Relaxed point defects in InY3O6 (P1)

Each is one defect in a periodic cell, named by the atoms that it adds and removes. Nearby atoms may have rearranged, and its site needn't be the most stable one. Unless it was free, the lattice is the bulk crystal's, which may come from another functional.

One O vacancy (In8O47Y24), relaxed in r2SCAN:
79
Lattice="-6.0886 -6.3307 -6.5536 -6.6089 6.9267 -6.6117 0.0019 13.7876 -13.2933" pbc="T T T"
Y -9.41 10.932 -23.145
O -10.133 13.006 -22.717
O -11.515 10.406 -22.427
Y -9.17 14.556 -21.486
O -8.974 10.193 -21.069
In -11.12 10.334 -20.239
O -10.645 8.156 -20.086
In -6.365 14.131 -19.882
O -8.426 13.45 -19.649
Y -7.865 11.22 -19.464
O -6.44 9.501 -19.197
O -6.63 16.161 -19.247
O -10.088 11.312 -18.656
Y -9.917 6.985 -18.231
O -5.546 7.151 -17.788
O -5.783 13.805 -17.813
O -7.566 11.126 -17.165
O -8.952 8.558 -16.997
Y -6.682 8.949 -16.984
Y -6.956 15.592 -16.997
Y -9.419 4 -16.467
Y -3.041 10.564 -16.493
O -3.738 12.673 -16.255
Y -5.78 5.673 -16.07
O -10.117 6.113 -16.078
Y -6.036 12.297 -16.109
O -5.157 10.103 -15.85
O -11.486 3.54 -15.825
O -6.958 7.456 -15.284
O -7.197 14.063 -15.336
Y -9.184 7.676 -14.86
Y -2.81 14.254 -14.927
O -8.664 3.271 -14.513
O -2.594 9.923 -14.492
O -6.215 11.776 -13.875
O -5.891 5.189 -13.827
In -4.846 10.066 -13.613
O -4.326 7.937 -13.471
O -10.644 1.311 -13.392
In -6.597 13.839 -13.281
In -12.674 0.655 -13.203
In -6.367 7.236 -13.236
In -11.104 3.608 -13.138
O -2.041 13.145 -13.089
O -8.449 6.475 -13.004
Y -7.708 4.3 -12.906
Y -1.492 10.942 -12.862
O -6.274 2.625 -12.561
O -6.665 9.256 -12.604
O -3.729 11.025 -12.077
Y -3.594 6.7 -11.652
Y -9.929 0.112 -11.59
O -5.827 6.878 -11.186
O -5.534 0.231 -11.147
O -7.624 4.219 -10.599
O -1.203 10.835 -10.608
O -8.946 1.658 -10.352
Y -6.662 2.026 -10.354
O -2.609 8.244 -10.45
Y -6.884 8.72 -10.345
Y -3.078 3.721 -9.922
Y -6.067 5.393 -9.473
O -3.815 5.804 -9.511
Y -5.759 -1.256 -9.381
O -5.194 3.215 -9.223
O -6.942 0.584 -8.651
O -7.207 7.191 -8.703
Y -2.836 7.385 -8.267
O -2.641 3.036 -7.833
O -6.028 -1.705 -7.174
O -6.218 4.907 -7.235
In -4.84 3.19 -7.001
O -4.316 1.043 -6.822
O -2.041 6.259 -6.415
Y -1.515 4.042 -6.228
O -3.753 4.138 -5.42
Y -3.561 -0.054 -4.996
O -1.219 3.937 -3.936
O -2.591 1.4 -3.775
